Relaxed structures: amorphous AlBN2 on GaN

The learned potential PET-MAD made the insulator by melting and quenching. DFT then relaxed each cell, the stacks only partly.

A periodic stack with two interfaces, and hydrogen caps where the channel is cut (Al40B40Ga120H18N206), relaxed in r2SCAN:
424
Lattice="9.5674 5.5237 0 -9.5674 5.5237 0 0 0 47.7032" pbc="T T T"
Ga -3.026 5.559 0.036
Ga -1.607 2.766 0.124
Ga 1.572 8.27 0.238
N -4.686 4.561 0.541
N -7.936 4.607 0.622
N 4.8 4.61 0.561
N 1.541 4.665 0.617
N 3.167 7.344 0.641
N 6.362 7.308 0.635
N -6.321 7.358 0.614
N -3.111 7.425 0.551
N -0.03 7.352 0.615
N 0.056 1.896 0.662
N 8.042 4.669 0.697
N -1.609 4.539 0.852
Ga -4.763 4.593 2.541
Ga 4.791 4.605 2.54
Ga 0.008 1.852 2.601
Ga -7.971 4.619 2.607
Ga 1.584 4.614 2.567
Ga 7.975 4.614 2.598
Ga -6.368 7.367 2.567
Ga -3.18 7.38 2.553
Ga -0.022 7.356 2.598
Ga 3.199 7.353 2.607
Ga 6.374 7.352 2.58
Ga -1.596 4.594 2.701
N 0 0 3.237
N -4.784 2.762 3.237
N -1.595 2.762 3.237
N 1.595 2.762 3.237
N 4.784 2.762 3.237
N -6.378 5.524 3.237
N -3.189 5.524 3.237
N 0 5.524 3.237
N 3.189 5.524 3.237
N 6.378 5.524 3.237
N -1.595 8.286 3.237
N 1.595 8.286 3.237
Ga 0 0 5.194
Ga -4.784 2.762 5.194
Ga -1.595 2.762 5.194
Ga 1.595 2.762 5.194
Ga 4.784 2.762 5.194
Ga -6.378 5.524 5.194
Ga -3.189 5.524 5.194
Ga 0 5.524 5.194
Ga 3.189 5.524 5.194
Ga 6.378 5.524 5.194
Ga -1.595 8.286 5.194
Ga 1.595 8.286 5.194
N -3.189 1.841 5.835
N 0 1.841 5.835
N 3.189 1.841 5.835
N -7.973 4.603 5.835
N -4.784 4.603 5.835
N -1.595 4.603 5.835
N 1.595 4.603 5.835
N 4.784 4.603 5.835
N 7.973 4.603 5.835
N -3.189 7.365 5.835
N 0 7.365 5.835
N 3.189 7.365 5.835
Ga -3.189 1.841 7.792
Ga 0 1.841 7.792
Ga 3.189 1.841 7.792
Ga -7.973 4.603 7.792
Ga -4.784 4.603 7.792
Ga -1.595 4.603 7.792
Ga 1.595 4.603 7.792
Ga 4.784 4.603 7.792
Ga 7.973 4.603 7.792
Ga -3.189 7.365 7.792
Ga 0 7.365 7.792
Ga 3.189 7.365 7.792
N 0 0 8.432
N -4.784 2.762 8.432
N -1.595 2.762 8.432
N 1.595 2.762 8.432
N 4.784 2.762 8.432
N -6.378 5.524 8.432
N -3.189 5.524 8.432
N 0 5.524 8.432
N 3.189 5.524 8.432
N 6.378 5.524 8.432
N -1.595 8.286 8.432
N 1.595 8.286 8.432
Ga 0 0 10.389
Ga -4.784 2.762 10.389
Ga -1.595 2.762 10.389
Ga 1.595 2.762 10.389
Ga 4.784 2.762 10.389
Ga -6.378 5.524 10.389
Ga -3.189 5.524 10.389
Ga 0 5.524 10.389
Ga 3.189 5.524 10.389
Ga 6.378 5.524 10.389
Ga -1.595 8.286 10.389
Ga 1.595 8.286 10.389
N -3.189 1.841 11.029
N 0 1.841 11.029
N 3.189 1.841 11.029
N -7.973 4.603 11.029
N -4.784 4.603 11.029
N -1.595 4.603 11.029
N 1.595 4.603 11.029
N 4.784 4.603 11.029
N 7.973 4.603 11.029
N -3.189 7.365 11.029
N 0 7.365 11.029
N 3.189 7.365 11.029
H -3.189 1.841 12.049
H 0 1.841 12.049
H 3.189 1.841 12.049
H -7.973 4.603 12.049
H -1.595 4.603 12.049
H 4.784 4.603 12.049
H -3.189 7.365 12.049
H 0 7.365 12.049
H 3.189 7.365 12.049
H -3.189 1.841 16.009
H 0 1.841 16.009
H 3.189 1.841 16.009
H -7.973 4.603 16.009
H -1.595 4.603 16.009
H 4.784 4.603 16.009
H -3.189 7.365 16.009
H 0 7.365 16.009
H 3.189 7.365 16.009
N -3.189 1.841 17.029
N 0 1.841 17.029
N 3.189 1.841 17.029
N -7.973 4.603 17.029
N -4.784 4.603 17.029
N -1.595 4.603 17.029
N 1.595 4.603 17.029
N 4.784 4.603 17.029
N 7.973 4.603 17.029
N -3.189 7.365 17.029
N 0 7.365 17.029
N 3.189 7.365 17.029
Ga 0 0 17.669
Ga -4.784 2.762 17.669
Ga -1.595 2.762 17.669
Ga 1.595 2.762 17.669
Ga 4.784 2.762 17.669
Ga -6.378 5.524 17.669
Ga -3.189 5.524 17.669
Ga 0 5.524 17.669
Ga 3.189 5.524 17.669
Ga 6.378 5.524 17.669
Ga -1.595 8.286 17.669
Ga 1.595 8.286 17.669
N 0 0 19.626
N -4.784 2.762 19.626
N -1.595 2.762 19.626
N 1.595 2.762 19.626
N 4.784 2.762 19.626
N -6.378 5.524 19.626
N -3.189 5.524 19.626
N 0 5.524 19.626
N 3.189 5.524 19.626
N 6.378 5.524 19.626
N -1.595 8.286 19.626
N 1.595 8.286 19.626
Ga -3.189 1.841 20.266
Ga 0 1.841 20.266
Ga 3.189 1.841 20.266
Ga -7.973 4.603 20.266
Ga -4.784 4.603 20.266
Ga -1.595 4.603 20.266
Ga 1.595 4.603 20.266
Ga 4.784 4.603 20.266
Ga 7.973 4.603 20.266
Ga -3.189 7.365 20.266
Ga 0 7.365 20.266
Ga 3.189 7.365 20.266
N -3.189 1.841 22.223
N 0 1.841 22.223
N 3.189 1.841 22.223
N -7.973 4.603 22.223
N -4.784 4.603 22.223
N -1.595 4.603 22.223
N 1.595 4.603 22.223
N 4.784 4.603 22.223
N 7.973 4.603 22.223
N -3.189 7.365 22.223
N 0 7.365 22.223
N 3.189 7.365 22.223
Ga 0 0 22.863
Ga -4.784 2.762 22.863
Ga -1.595 2.762 22.863
Ga 1.595 2.762 22.863
Ga 4.784 2.762 22.863
Ga -6.378 5.524 22.863
Ga -3.189 5.524 22.863
Ga 0 5.524 22.863
Ga 3.189 5.524 22.863
Ga 6.378 5.524 22.863
Ga -1.595 8.286 22.863
Ga 1.595 8.286 22.863
N 0 0 24.82
N -4.784 2.762 24.82
N -1.595 2.762 24.82
N 1.595 2.762 24.82
N 4.784 2.762 24.82
N -6.378 5.524 24.82
N -3.189 5.524 24.82
N 0 5.524 24.82
N 3.189 5.524 24.82
N 6.378 5.524 24.82
N -1.595 8.286 24.82
N 1.595 8.286 24.82
Ga -4.772 4.599 25.427
Ga 1.606 4.608 25.411
Ga 4.784 4.597 25.438
Ga 3.194 7.361 25.447
Ga -0.002 1.849 25.497
Ga -3.181 1.857 25.543
Ga 3.194 1.852 25.453
Ga -1.621 4.582 25.51
Ga -3.188 7.36 25.515
Ga -0.015 7.38 25.463
Ga -1.607 10.117 25.471
Ga 1.572 10.131 25.461
N -4.798 4.603 27.348
N 4.751 4.569 27.334
N 1.598 4.657 27.337
N 0.049 1.875 27.421
N 7.903 4.564 27.386
N -6.368 7.346 27.43
N -0.064 7.372 27.448
N 3.165 7.354 27.367
N 1.533 10.138 27.444
N -1.642 4.578 27.544
N -3.206 7.322 27.483
N -3.188 1.91 27.554
Ga -6.399 5.487 27.826
Ga -0.02 5.507 27.814
Ga 3.205 5.533 28.008
Ga 6.322 5.531 28.017
Ga 1.574 8.262 28.049
Ga 1.647 2.825 28.052
Ga 9.451 5.555 28.099
Ga -4.785 8.275 28.109
Ga 4.662 8.321 28.1
Ga -3.286 5.506 28.2
Ga -1.667 8.292 28.188
Ga -1.466 2.713 28.353
N 1.689 3.335 29.849
N 8.831 5.666 29.826
N -5.506 3.389 29.902
N 3.385 5.252 29.931
N 5.924 5.334 29.875
N 1.64 8.184 29.889
N 4.786 3.054 29.99
B 4.687 4.509 30.009
N -3.827 5.319 30.058
N -1.562 8.367 30.14
N -0.759 2.928 30.194
B -4.206 3.913 30.315
B 0.646 2.55 30.443
B 2.053 4.596 30.365
B 2.795 8.7 30.584
N -3.16 3.006 30.7
Al 7.582 4.66 30.691
B -1.826 3.613 30.848
B 0.185 0.177 30.942
B -4.75 7.505 30.963
Al 0.185 8.451 30.979
N 1.108 1.308 31.083
Al 5.999 6.794 31.072
B -2.942 5.72 31.157
N 1.367 5.444 31.282
Al 2.814 6.566 31.325
B -1.942 7.639 31.356
N -1.795 4.933 31.502
N -5.792 6.818 31.673
N -3.329 7.173 31.69
N 0.071 10.078 31.801
B -7.226 6.63 31.873
N 2.566 8.514 32.07
Al -0.187 5.608 32.216
N 4.547 6.621 32.195
N 6.693 5.302 32.318
N -0.797 7.42 32.275
B 5.19 5.36 32.642
Al 1.365 9.744 33.05
N -7.379 5.897 33.22
Al -5.499 5.77 33.291
Al 3.91 8.053 33.323
N 4.546 4.348 33.362
Al -3.955 8.311 33.396
B 7.379 4.908 33.609
N 0.285 2.629 33.813
N -4.912 4.137 33.824
N 0.28 5.214 33.957
Al -0.883 7.955 34.121
Al -1.357 2.033 34.171
N -2.44 9.06 34.202
N 8.19 5.797 34.307
B 0.311 3.885 34.436
N -4.843 7.093 34.442
Al 1.489 1.47 34.522
N 3.266 7.057 34.747
N 0.65 9.029 34.667
Al 3.93 5.37 34.782
B 3.755 2.201 35.106
N -2.315 3.185 35.169
B -0.339 5.533 35.199
Al -3.892 4.019 35.266
N -1.201 6.619 35.424
N 2.624 2.724 35.547
Al 1.987 8.031 35.628
Al -0.313 10.52 35.586
N -0.033 4.075 35.951
Al -3.041 9.222 36.072
B -1.451 3.623 36.235
N 4.982 4.784 36.207
N 0.912 0.773 36.251
B -1.811 7.006 36.717
Al 1.271 2.676 36.816
N -3.174 7.571 36.886
N -1.513 9.994 36.877
N -4.224 4.477 37.104
N 2.748 9.328 37.097
N 1.442 7.25 37.213
B 4.537 5.114 37.425
B -5.654 4.625 37.511
N -1.847 3.687 37.6
Al -7.82 5.38 37.645
B 0.376 6.571 37.949
N -1.018 6.868 37.872
B 2.226 8.203 37.942
B -3.231 3.739 37.967
Al -4.147 6.496 37.978
N -5.973 5.902 38.205
B -1.455 9.791 38.186
N 1.205 2.871 38.606
N 4.073 5.397 38.629
Al -0.336 3.94 38.702
N 0.728 5.619 39.008
N -3.665 3.347 39.298
Al 2.486 6.168 39.391
Al -1.731 7.597 39.413
N 2.388 8.068 39.374
N -8.297 4.938 39.48
N -1.47 9.452 39.47
N -3.383 6.582 39.743
Al -6.848 6.034 39.962
B 5.501 7.817 40.026
Al 2.098 3.403 40.108
B 1.666 9.095 40.053
B -0.314 5.659 40.164
N -1.071 4.478 40.298
Al -2.887 4.753 40.411
Al 4.657 5.008 40.408
N -0.573 6.971 40.705
Al -0.31 10.167 40.779
N 2.789 4.987 40.855
N 5.119 6.858 40.88
B -3.84 7.401 40.89
N 5.38 3.363 40.979
N 2.236 1.966 41.211
N -5.966 5.507 41.436
N 1.018 8.878 41.368
B 0.431 7.526 41.492
N -3.706 4.335 41.967
B -5.133 4.561 42.128
N 8.327 5.499 42.104
B -6.721 6.478 42.155
N -3.687 7.093 42.324
B -3.884 8.503 42.369
Al -1.368 1.733 42.574
Al 2.523 5.532 42.623
N 1.052 6.796 42.624
Al 4.995 7.695 42.643
Al 1.549 2.649 42.913
N -5.72 3.691 43.132
Al 2.165 8.339 43.114
Al -2.984 5.566 43.214
Al 6.961 5.276 43.336
N -0.157 2.671 43.395
N 6.56 7.092 43.413
N 5.852 3.851 43.538
N 3.619 6.701 43.536
N -7.138 6.619 43.552
B 0.049 6.566 43.64
N 2.391 4.08 43.659
N -1.264 5.992 43.681
N 1.27 9.123 44.487
B 5.402 3.336 44.706
Al -7.955 5.318 44.773
Al -5.177 4.059 44.91
N -3.442 4.658 44.861
B 3.7 6.571 44.969
B 2.406 4.265 45.055
B -1.037 6.233 45.087
N 0.179 7.019 45.073
Al -6.322 7.266 45.119
Al -3.097 1.8 45.221
Al -0.049 2.372 45.173
B 0.212 8.468 45.166
B -2.267 4.345 45.592
N 0.041 0.481 45.692
B 8.419 5.066 45.701
N 3.064 5.455 45.707
N 7.041 5.579 45.726
N 4.608 7.729 45.688
N -4.778 8.183 45.666
N 1.785 2.982 45.783
N -6.311 5.455 45.755
N -1.759 2.984 45.906
N -0.876 9.15 45.894
N -1.527 5.513 46.223
Ga -6.296 5.492 47.637
Ga 3.151 5.511 47.585
Ga 6.453 5.478 47.617
Ga 4.764 8.172 47.612
Ga -4.738 8.294 47.616
Ga -1.504 8.42 47.569
Ga 0.075 0.086 47.698
Ga 1.659 2.829 47.694
Ga -0.15 5.491 47.696

A periodic stack with two interfaces, and hydrogen caps where the channel is cut (Al40B40Ga120H18N206), relaxed in r2SCAN:
424
Lattice="9.5674 5.5237 0 -9.5674 5.5237 0 0 0 47.2935" pbc="T T T"
Ga -1.605 2.658 0.119
Ga 4.782 2.774 0.057
Ga 6.368 5.473 0.092
Ga 0.038 5.496 0.178
Ga 0.036 11.024 0.206
N 0.072 7.386 0.466
N 3.197 7.378 0.511
N 3.144 1.877 0.63
N -1.577 4.562 0.592
N 1.652 4.626 0.599
N -3.143 7.315 0.611
N -4.804 4.572 0.685
N 4.753 4.62 0.653
N 6.336 7.336 0.688
N -1.612 10.05 0.731
N 1.635 10.102 0.68
N 0.006 1.833 0.762
Ga 3.19 7.366 2.501
Ga 3.177 1.843 2.574
Ga -4.791 4.592 2.591
Ga -1.605 4.598 2.6
Ga 1.626 4.6 2.572
Ga 4.771 4.611 2.585
Ga -3.18 7.359 2.568
Ga 0.016 7.392 2.552
Ga 6.359 7.363 2.614
Ga -1.605 10.113 2.634
Ga 1.613 10.115 2.602
Ga 0.008 1.845 2.653
N 0 0 3.237
N -4.784 2.762 3.237
N -1.595 2.762 3.237
N 1.595 2.762 3.237
N 4.784 2.762 3.237
N -6.378 5.524 3.237
N -3.189 5.524 3.237
N 0 5.524 3.237
N 3.189 5.524 3.237
N 6.378 5.524 3.237
N -1.595 8.286 3.237
N 1.595 8.286 3.237
Ga 0 0 5.194
Ga -4.784 2.762 5.194
Ga -1.595 2.762 5.194
Ga 1.595 2.762 5.194
Ga 4.784 2.762 5.194
Ga -6.378 5.524 5.194
Ga -3.189 5.524 5.194
Ga 0 5.524 5.194
Ga 3.189 5.524 5.194
Ga 6.378 5.524 5.194
Ga -1.595 8.286 5.194
Ga 1.595 8.286 5.194
N -3.189 1.841 5.835
N 0 1.841 5.835
N 3.189 1.841 5.835
N -7.973 4.603 5.835
N -4.784 4.603 5.835
N -1.595 4.603 5.835
N 1.595 4.603 5.835
N 4.784 4.603 5.835
N 7.973 4.603 5.835
N -3.189 7.365 5.835
N 0 7.365 5.835
N 3.189 7.365 5.835
Ga -3.189 1.841 7.792
Ga 0 1.841 7.792
Ga 3.189 1.841 7.792
Ga -7.973 4.603 7.792
Ga -4.784 4.603 7.792
Ga -1.595 4.603 7.792
Ga 1.595 4.603 7.792
Ga 4.784 4.603 7.792
Ga 7.973 4.603 7.792
Ga -3.189 7.365 7.792
Ga 0 7.365 7.792
Ga 3.189 7.365 7.792
N 0 0 8.432
N -4.784 2.762 8.432
N -1.595 2.762 8.432
N 1.595 2.762 8.432
N 4.784 2.762 8.432
N -6.378 5.524 8.432
N -3.189 5.524 8.432
N 0 5.524 8.432
N 3.189 5.524 8.432
N 6.378 5.524 8.432
N -1.595 8.286 8.432
N 1.595 8.286 8.432
Ga 0 0 10.389
Ga -4.784 2.762 10.389
Ga -1.595 2.762 10.389
Ga 1.595 2.762 10.389
Ga 4.784 2.762 10.389
Ga -6.378 5.524 10.389
Ga -3.189 5.524 10.389
Ga 0 5.524 10.389
Ga 3.189 5.524 10.389
Ga 6.378 5.524 10.389
Ga -1.595 8.286 10.389
Ga 1.595 8.286 10.389
N -3.189 1.841 11.029
N 0 1.841 11.029
N 3.189 1.841 11.029
N -7.973 4.603 11.029
N -4.784 4.603 11.029
N -1.595 4.603 11.029
N 1.595 4.603 11.029
N 4.784 4.603 11.029
N 7.973 4.603 11.029
N -3.189 7.365 11.029
N 0 7.365 11.029
N 3.189 7.365 11.029
H -3.189 1.841 12.049
H 0 1.841 12.049
H 3.189 1.841 12.049
H -7.973 4.603 12.049
H -1.595 4.603 12.049
H 4.784 4.603 12.049
H -3.189 7.365 12.049
H 0 7.365 12.049
H 3.189 7.365 12.049
H -3.189 1.841 16.009
H 0 1.841 16.009
H 3.189 1.841 16.009
H -7.973 4.603 16.009
H -1.595 4.603 16.009
H 4.784 4.603 16.009
H -3.189 7.365 16.009
H 0 7.365 16.009
H 3.189 7.365 16.009
N -3.189 1.841 17.029
N 0 1.841 17.029
N 3.189 1.841 17.029
N -7.973 4.603 17.029
N -4.784 4.603 17.029
N -1.595 4.603 17.029
N 1.595 4.603 17.029
N 4.784 4.603 17.029
N 7.973 4.603 17.029
N -3.189 7.365 17.029
N 0 7.365 17.029
N 3.189 7.365 17.029
Ga 0 0 17.669
Ga -4.784 2.762 17.669
Ga -1.595 2.762 17.669
Ga 1.595 2.762 17.669
Ga 4.784 2.762 17.669
Ga -6.378 5.524 17.669
Ga -3.189 5.524 17.669
Ga 0 5.524 17.669
Ga 3.189 5.524 17.669
Ga 6.378 5.524 17.669
Ga -1.595 8.286 17.669
Ga 1.595 8.286 17.669
N 0 0 19.626
N -4.784 2.762 19.626
N -1.595 2.762 19.626
N 1.595 2.762 19.626
N 4.784 2.762 19.626
N -6.378 5.524 19.626
N -3.189 5.524 19.626
N 0 5.524 19.626
N 3.189 5.524 19.626
N 6.378 5.524 19.626
N -1.595 8.286 19.626
N 1.595 8.286 19.626
Ga -3.189 1.841 20.266
Ga 0 1.841 20.266
Ga 3.189 1.841 20.266
Ga -7.973 4.603 20.266
Ga -4.784 4.603 20.266
Ga -1.595 4.603 20.266
Ga 1.595 4.603 20.266
Ga 4.784 4.603 20.266
Ga 7.973 4.603 20.266
Ga -3.189 7.365 20.266
Ga 0 7.365 20.266
Ga 3.189 7.365 20.266
N -3.189 1.841 22.223
N 0 1.841 22.223
N 3.189 1.841 22.223
N -7.973 4.603 22.223
N -4.784 4.603 22.223
N -1.595 4.603 22.223
N 1.595 4.603 22.223
N 4.784 4.603 22.223
N 7.973 4.603 22.223
N -3.189 7.365 22.223
N 0 7.365 22.223
N 3.189 7.365 22.223
Ga 0 0 22.863
Ga -4.784 2.762 22.863
Ga -1.595 2.762 22.863
Ga 1.595 2.762 22.863
Ga 4.784 2.762 22.863
Ga -6.378 5.524 22.863
Ga -3.189 5.524 22.863
Ga 0 5.524 22.863
Ga 3.189 5.524 22.863
Ga 6.378 5.524 22.863
Ga -1.595 8.286 22.863
Ga 1.595 8.286 22.863
N 0 0 24.82
N -4.784 2.762 24.82
N -1.595 2.762 24.82
N 1.595 2.762 24.82
N 4.784 2.762 24.82
N -6.378 5.524 24.82
N -3.189 5.524 24.82
N 0 5.524 24.82
N 3.189 5.524 24.82
N 6.378 5.524 24.82
N -1.595 8.286 24.82
N 1.595 8.286 24.82
Ga 3.192 1.849 25.404
Ga 7.949 4.611 25.398
Ga 1.59 10.108 25.436
Ga -3.2 1.853 25.504
Ga -0.01 1.85 25.492
Ga -4.775 4.618 25.453
Ga -1.588 4.591 25.494
Ga 1.6 4.61 25.481
Ga 4.781 4.616 25.461
Ga -3.177 7.365 25.459
Ga 0.012 7.363 25.489
Ga 3.189 7.355 25.507
N 3.201 1.881 27.306
N 7.878 4.683 27.29
N 1.6 4.592 27.432
N 4.772 4.622 27.381
N -4.783 4.726 27.395
N -3.116 7.381 27.419
N 0.039 7.351 27.443
N 1.553 10.085 27.388
N -3.271 1.935 27.467
N -1.567 4.553 27.465
N 3.193 7.344 27.486
N -0.022 1.824 27.57
Ga -6.463 5.598 27.941
Ga -4.743 8.29 27.935
Ga -0.073 10.96 27.875
Ga 1.647 2.749 28.041
Ga -1.519 8.38 28.029
Ga -4.884 2.908 28.074
Ga 0.032 5.508 28.082
Ga -3.115 5.551 28.062
Ga 6.299 5.6 28.092
Ga 3.208 5.489 28.186
Ga 1.618 8.263 28.207
Ga -1.669 2.732 28.254
N -6.776 5.761 29.811
N -1.252 9 29.758
N 4.814 2.863 29.877
N -5.252 3.615 29.939
N 2.159 2.692 29.965
B 3.474 3.491 30.006
N 3.117 4.887 30.025
N -0.101 5.294 30.042
N 6.313 5.576 29.977
N -2.798 5.586 30.078
N 1.816 8.22 30.114
N -2.127 2.488 30.194
B -5.754 4.957 30.348
Al 6.629 3.847 30.495
B -1.41 5.859 30.456
B 2.343 1.368 30.609
B 3.188 8.214 30.628
B 7.077 6.53 30.657
Al -3.443 3.738 30.762
Al 1.064 4 30.865
Al -3.994 6.95 30.851
Al 0.131 8.616 30.856
B -1.126 2.196 31.431
B 0.286 5.983 31.442
N -5.093 5.621 31.51
N -0.931 6.767 31.536
Al 3.151 5.695 31.699
N 3.689 7.437 31.705
N -0.02 2.907 31.837
N 7.853 6.464 31.866
N -3.033 8.115 31.899
N -7.279 6.824 32.063
N 1.324 5.465 32.211
N 0.076 9.549 32.434
N -4.037 3.519 32.5
B -6.224 6.012 32.5
B -1.93 7.292 32.505
B -4.825 4.66 32.685
B 4.747 7.764 32.669
Al 1.018 2.19 33.158
N 3.871 4.818 33.16
Al 8.419 5.307 33.243
B 0.89 9.089 33.394
N -5.815 5.187 33.562
N 4.988 7.02 33.845
Al -3.357 8.548 33.758
B 3.461 3.632 33.928
N -2.1 7.116 33.86
B 4.069 5.92 34.15
N 1.948 3.444 34.303
N 7.264 4.423 34.334
Al 1.499 5.423 34.254
N 0.008 0.991 34.353
N 4.497 2.769 34.441
N 1.623 8.723 34.423
N -1.907 3.557 34.644
Al -3.601 2.713 34.904
B -1.091 7.075 34.887
Al -6.542 4.308 34.958
N 0.146 6.376 35.019
B -8.605 5.987 35.218
N 3.136 5.957 35.286
B -1.994 4.607 35.486
Al -0.996 2.248 35.602
B -1.972 9.546 35.687
B 1.804 3.033 35.77
N -5.035 3.603 35.779
B -5.294 7.8 35.794
N -7.595 5.512 35.9
Al 0.742 7.894 35.913
N -1.287 8.17 35.994
N -2.658 1.786 36.433
N 0.538 2.842 36.447
N 3.076 2.91 36.434
Al 3.718 7.487 36.441
N -2.392 5.408 36.46
N -4.513 6.974 36.711
N 7.183 4.81 36.838
Al -4.25 5.063 36.804
B 6.268 6.042 36.837
Al 3.619 4.692 37.019
Al -2.592 7.163 37.119
N 2.092 8.285 37.203
N 4.88 6.16 37.324
Al -7.829 4.736 37.637
B 0.425 2.828 37.911
N -0.021 10.574 37.948
B 8.146 4.92 37.956
Al 3.422 2.225 38.137
Al -2.705 2.753 38.126
N 2.308 5.319 38.239
N -3.969 4.084 38.349
N -0.896 2.776 38.555
N 4.482 3.702 38.628
N -6.637 5.873 38.626
Al 1.994 7.095 38.65
N 1.617 2.916 38.764
N -2.283 7.459 38.963
B 1.697 4.382 39.176
N 7.546 4.993 39.346
Al 4.098 5.536 39.286
N 0.411 7.356 39.542
Al 6.048 3.646 39.636
B -4.338 4.158 39.617
B -1.008 7.05 39.585
B -1.241 2.144 39.795
Al -0.171 10.821 39.785
B 6.632 5.986 39.929
B -6.821 6.171 39.915
N -2.723 1.92 39.957
N 3.269 7.066 40.006
N 1.112 9.721 40.417
N 5.5 5.329 40.505
B -2.582 7.089 40.46
B 1.009 8.338 40.495
Al 1.225 2.644 40.581
N 1.215 4.529 40.558
N -0.308 1.5 40.732
N -1.388 6.326 40.81
N -4.522 4.098 40.923
N -7.013 6.895 41.028
Al 0.485 6.133 41.096
N -3.487 7.962 41.106
B 3.024 7.256 41.384
Al -3.773 2.537 41.764
N 1.576 7.696 41.759
Al 1.479 9.692 42.209
Al 5.355 5.547 42.283
B -4.112 8.049 42.377
Al -0.875 1.011 42.513
Al -4.722 5.003 42.45
N 4.062 7.079 42.483
N 6.79 6.697 42.795
Al -6.589 6.822 42.791
N -4.685 6.813 43.004
N -0.012 10.468 42.973
N 5.312 3.866 43.119
N -6.565 4.835 43.108
N -3.341 3.923 43.281
N -0.33 2.885 43.492
Al -1.544 4.428 43.455
N 2.414 2.875 43.555
N -0.789 5.96 43.956
B 1.15 3.045 44.103
Al 3.418 7.335 44.324
Al 3.756 3.904 44.361
B -1.171 7.076 44.495
B -6.796 4.622 44.588
Al 6.355 7.095 44.561
Al 0.098 9.599 44.572
Al 6.4 3.723 44.704
B -3.819 4.003 44.723
Al -4.724 6.552 44.893
B -0.462 2.63 44.962
N 1.97 8.843 45.003
N 3.406 5.614 45.124
N -1.457 8.324 45.071
N -4.539 2.763 45.217
N -3.474 5.227 45.397
N 6.733 5.434 45.442
N -6.288 5.638 45.422
N -1.633 2.038 45.546
N 0.764 3.092 45.513
N -4.618 8.329 45.487
B 8.093 6.026 45.554
N 9.338 5.448 45.682
Ga 3.236 5.551 47.031
Ga 1.718 8.398 47.028
Ga -4.759 2.778 47.195
Ga 1.517 2.765 47.245
Ga -1.575 8.274 47.22
Ga -3.23 5.449 47.253
Ga -6.386 5.542 47.281
